Relaxed surfaces of ZrCu4Ag (F-43m)

Miller indices refer to the conventional cell with roughly a = 6.9 Å. A slab's termination, or an adsorbate's site, needn't be the most stable one. Unless it was free, the lattice is the bulk crystal's, which may come from another functional.

A (111) slab (4 Ag, 16 Cu and 4 Zr atoms), relaxed in PBEsol with the first 8 atoms held:
24
Lattice="4.8731 0 0 -2.4366 4.2202 0 0 0 29.4254" pbc="T T F"
Cu 2.437 1.407 11.97
Zr 0 2.813 12.474
Cu 1.213 0.701 13.968
Cu 3.66 0.701 13.968
Cu 2.437 2.819 13.968
Ag 0 2.813 15.458
Cu 0 0 15.949
Zr 2.437 1.407 16.452
Ag 2.437 1.407 7.704
Cu 0 2.813 7.938
Zr 0 0 8.538
Cu -1.213 2.113 9.989
Cu 1.213 2.113 9.989
Cu 0 4.214 9.989
Ag 0 0 11.467
Cu 0 1.412 17.952
Cu -1.214 3.514 17.952
Cu 1.214 3.514 17.952
Ag 2.437 1.407 19.396
Cu 0 2.813 19.932
Zr 0 0 20.413
Cu 2.437 0.013 21.901
Cu 1.23 2.103 21.901
Cu 3.643 2.103 21.901

A (111) slab (4 Ag, 16 Cu and 4 Zr atoms), relaxed in PBEsol with the first 8 atoms held:
24
Lattice="4.8731 0 0 -2.4366 4.2202 0 0 0 29.4214" pbc="T T F"
Ag 0 0 12.969
Cu 2.437 1.407 13.46
Zr 0 2.813 13.964
Cu 1.213 0.701 15.458
Cu 3.66 0.701 15.458
Cu 2.437 2.819 15.458
Ag 0 2.813 16.948
Cu 0 0 17.439
Cu 0 1.386 7.593
Cu -1.236 3.527 7.593
Cu 1.236 3.527 7.593
Ag 2.437 1.407 8.923
Cu 0 2.813 9.501
Zr 0 0 10.005
Cu 2.437 0.007 11.477
Cu 1.224 2.107 11.477
Cu 3.649 2.107 11.477
Zr 2.437 1.407 17.898
Cu 0 1.422 19.425
Cu -1.205 3.509 19.425
Cu 1.205 3.509 19.425
Ag 2.437 1.407 20.931
Cu 0 2.813 21.489
Zr 0 0 21.678

A (100) slab (10 Ag, 40 Cu and 10 Zr atoms), relaxed in PBEsol:
60
Lattice="6.8916 0 0 0 6.8916 0 0 0 32.229" pbc="T T F"
Ag 5.169 1.723 7.732
Cu 2.619 0.936 8.363
Cu 0.827 2.51 8.363
Cu 5.955 4.273 8.363
Cu 4.382 6.065 8.363
Zr 3.417 3.474 9.3
Zr 0.029 6.864 9.3
Cu 0.871 4.317 9.998
Cu 2.575 6.021 9.998
Cu 4.288 0.842 10.114
Cu 6.049 2.604 10.114
Ag 1.723 1.723 10.975
Ag 5.169 5.169 10.974
Cu 6.039 0.853 11.807
Cu 4.298 2.593 11.807
Cu 2.581 4.31 11.795
Cu 0.865 6.027 11.795
Zr 3.448 0.002 12.694
Zr 6.889 3.444 12.694
Cu 0.858 0.851 13.531
Cu 2.588 2.595 13.531
Cu 4.297 4.304 13.53
Cu 6.041 6.033 13.53
Ag 5.169 1.723 14.385
Ag 1.723 5.169 14.381
Cu 2.589 0.86 15.259
Cu 0.857 2.586 15.259
Cu 6.031 4.304 15.258
Cu 4.306 6.034 15.258
Zr 0 0 16.115
Zr 3.445 3.446 16.115
Cu 4.306 0.858 16.971
Cu 6.031 2.588 16.971
Cu 0.857 4.305 16.97
Cu 2.589 6.032 16.97
Ag 1.723 1.723 17.848
Ag 5.169 5.169 17.844
Cu 6.041 0.858 18.699
Cu 4.297 2.587 18.699
Cu 2.588 4.297 18.698
Cu 0.858 6.041 18.698
Zr 6.889 3.447 19.535
Zr 3.448 6.89 19.535
Cu 0.865 0.864 20.434
Cu 2.581 2.582 20.434
Cu 4.298 4.299 20.422
Cu 6.039 6.039 20.422
Ag 5.169 1.723 21.255
Ag 1.723 5.169 21.254
Cu 6.049 4.288 22.115
Cu 4.288 6.05 22.115
Cu 2.575 0.871 22.231
Cu 0.871 2.575 22.231
Zr 0.029 0.028 22.929
Zr 3.417 3.418 22.929
Cu 4.382 0.827 23.866
Cu 5.955 2.619 23.866
Cu 0.827 4.382 23.866
Cu 2.619 5.955 23.866
Ag 5.169 5.169 24.497

A (311) slab (5 Ag, 20 Cu and 5 Zr atoms), relaxed in PBEsol with the first 11 atoms held:
30
Lattice="4.8731 0 0 -2.4366 8.0811 0 0 0 24.6113" pbc="T T F"
Cu 1.223 2.57 10.621
Cu 3.65 2.57 10.621
Cu 0 6.609 10.613
Ag 2.437 5.143 10.878
Cu 2.437 0.741 11.656
Zr 0 4.408 12.436
Cu 2.437 2.936 12.691
Cu -1.223 6.978 12.699
Cu 1.223 6.978 12.699
Ag 0 1.469 12.956
Cu 2.437 5.148 13.734
Cu 0 0.055 7.678
Cu 0 2.248 8.5
Zr 2.437 3.699 8.467
Cu -1.228 6.236 8.519
Cu 1.228 6.236 8.519
Ag 2.437 0.747 8.806
Cu 0 4.423 9.524
Zr 0 0.008 10.311
Zr 2.437 0.727 14.504
Cu 1.201 3.294 14.774
Cu 3.672 3.294 14.774
Cu 2.437 7.365 14.764
Ag 0 5.858 15.013
Cu 0 1.479 15.928
Zr 2.437 5.143 16.43
Cu 0 3.782 16.832
Cu -1.183 7.656 16.811
Cu 1.183 7.656 16.811
Ag 2.437 2.188 16.952

A (110) slab (5 Ag, 20 Cu and 5 Zr atoms), relaxed in PBEsol:
30
Lattice="4.8731 0 0 0 6.8916 0 0 0 27.1926" pbc="T T F"
Cu 0 2.736 7.606
Cu 1.222 0.843 8.685
Cu 3.651 0.843 8.685
Zr 2.437 3.431 8.84
Ag 0 5.164 8.813
Cu 2.437 6.008 9.831
Cu 0 2.555 9.965
Zr 0 6.863 11.144
Ag 2.437 1.718 11.185
Cu 1.222 4.299 11.17
Cu 3.651 4.299 11.17
Cu 0 2.59 12.378
Cu 2.437 6.048 12.356
Cu 1.219 0.844 13.596
Cu 3.654 0.844 13.596
Zr 2.437 3.44 13.596
Ag 0 5.175 13.596
Cu 0 2.59 14.815
Cu 2.437 6.048 14.837
Ag 2.437 1.718 16.008
Cu 1.222 4.299 16.022
Cu 3.651 4.299 16.022
Zr 0 6.863 16.048
Cu 0 2.555 17.228
Cu 2.437 6.008 17.361
Zr 2.437 3.431 18.352
Ag 0 5.164 18.38
Cu 1.222 0.843 18.508
Cu 3.651 0.843 18.508
Cu 0 2.736 19.587

A (331) slab (7 Ag, 28 Cu and 7 Zr atoms), relaxed in PBEsol with the first 16 atoms held:
42
Lattice="4.8731 0 0 2.4366 10.6207 0 0 0 25.8737" pbc="T T F"
Cu 2.437 0.002 11.249
Cu 3.66 5.307 11.256
Cu 6.086 5.307 11.256
Ag 2.437 2.795 11.848
Cu 2.437 7.271 12.049
Zr 4.873 1.118 12.243
Cu 4.873 3.915 12.83
Cu 3.65 9.22 12.837
Cu 6.096 9.22 12.837
Ag 4.873 6.708 13.429
Cu 2.437 0.563 13.631
Zr 2.437 5.031 13.824
Cu 1.223 2.512 14.418
Cu 3.65 2.512 14.418
Cu 2.437 7.828 14.411
Ag 0 0 15.01
Zr 2.437 10.595 7.815
Cu 4.873 2.887 8.121
Cu 3.661 8.111 8.171
Cu 6.085 8.111 8.171
Ag 4.873 5.589 8.769
Cu 4.873 10.087 8.837
Zr 2.437 3.908 9.148
Cu 2.437 6.625 9.574
Cu 1.236 1.41 9.663
Cu 3.637 1.41 9.663
Ag 2.437 9.502 10.361
Cu 4.873 3.351 10.483
Zr 4.873 7.799 10.66
Cu 4.873 4.492 15.213
Zr 4.873 8.937 15.362
Cu 2.437 1.114 15.986
Cu 3.651 6.418 16.05
Cu 6.095 6.418 16.05
Ag 2.437 3.951 16.601
Cu 2.437 8.429 16.817
Zr 4.873 2.223 16.881
Cu 4.873 4.897 17.561
Cu 3.654 10.37 17.611
Cu 6.092 10.37 17.611
Ag 4.873 7.891 17.946
Cu 2.437 1.837 18.251

A (211) slab (8 Ag, 32 Cu and 8 Zr atoms), relaxed in PBEsol with the first 18 atoms held:
48
Lattice="4.8731 0 0 0 11.9366 0 0 0 25.5591" pbc="T T F"
Cu 1.213 10.443 11.025
Cu 3.66 10.443 11.025
Ag 0 0.995 11.726
Cu 2.437 2.485 11.72
Zr 0 3.979 11.726
Cu 0 8.461 11.726
Cu 1.223 6.464 12.432
Cu 3.65 6.464 12.432
Zr 2.437 0 13.133
Cu 2.437 4.482 13.133
Ag 2.437 8.952 13.133
Cu 0 10.443 13.127
Cu 1.213 2.485 13.839
Cu 3.66 2.485 13.839
Cu 0 0.503 14.539
Ag 0 4.974 14.539
Cu 2.437 6.464 14.534
Zr 0 7.958 14.539
Cu 0 2.415 7.501
Ag 2.437 1.094 7.696
Zr 2.437 3.981 7.716
Cu 2.437 8.485 7.693
Cu 1.229 6.461 8.185
Cu 3.644 6.461 8.185
Cu 0 4.494 8.829
Ag 0 8.954 8.933
Cu 2.437 10.516 8.853
Zr 0 0.008 8.958
Cu 1.207 2.509 9.649
Cu 3.666 2.509 9.649
Cu 2.437 0.504 10.343
Cu 0 6.454 10.297
Zr 2.437 7.959 10.279
Ag 2.437 4.973 10.366
Cu 1.234 10.44 15.241
Cu 3.639 10.44 15.241
Ag 2.437 0.994 15.915
Cu 0 2.5 15.919
Zr 2.437 4.01 15.915
Cu 2.437 8.452 16.037
Cu 1.202 6.455 16.675
Cu 3.671 6.455 16.675
Zr 0 0.035 17.191
Ag 0 8.984 17.199
Cu 0 4.464 17.346
Cu 2.437 10.565 17.344
Cu 1.252 2.444 17.966
Cu 3.621 2.444 17.966

A (210) slab (7 Ag, 28 Cu and 7 Zr atoms), relaxed in PBEsol with the first 15 atoms held:
42
Lattice="6.8916 0 0 -3.4458 7.7051 0 0 0 25.4065" pbc="T T F"
Cu 0.858 3.466 10.963
Cu 2.588 7.315 10.969
Zr 0 6.164 11.353
Cu 4.304 1.157 11.742
Cu 2.588 5.013 11.736
Ag -1.723 3.853 12.123
Cu 2.588 2.692 12.51
Cu -2.588 6.548 12.504
Zr 0 1.541 12.894
Cu 2.588 0.39 13.277
Cu 0.858 4.239 13.283
Ag 1.723 6.935 13.664
Cu 4.304 1.925 14.045
Cu -0.858 5.774 14.051
Zr 3.446 4.623 14.435
Ag 5.125 2.351 7.724
Cu 2.633 1.224 7.962
Cu 4.159 4.931 7.961
Zr 0.066 0.01 8.46
Cu 0.893 2.711 8.617
Cu -0.865 6.573 8.618
Ag 1.705 5.385 9.102
Cu 4.358 0.311 9.331
Cu -0.825 4.264 9.373
Zr 3.416 3.075 9.872
Cu -0.848 1.943 10.208
Cu -2.571 5.778 10.202
Ag 1.723 0.771 10.642
Cu -0.857 3.451 14.801
Cu -2.623 7.314 14.831
Ag 1.721 2.3 15.124
Cu 0.874 5.007 15.57
Cu 6.001 1.128 15.663
Zr 3.434 0.011 15.926
Cu 4.341 2.736 16.44
Cu 2.568 6.555 16.434
Ag -1.755 5.394 16.686
Cu 0.923 0.324 17.139
Cu 2.602 4.242 17.148
Zr 0.05 3.058 17.297
Cu 2.532 1.92 17.771
Cu 0.67 5.741 17.819
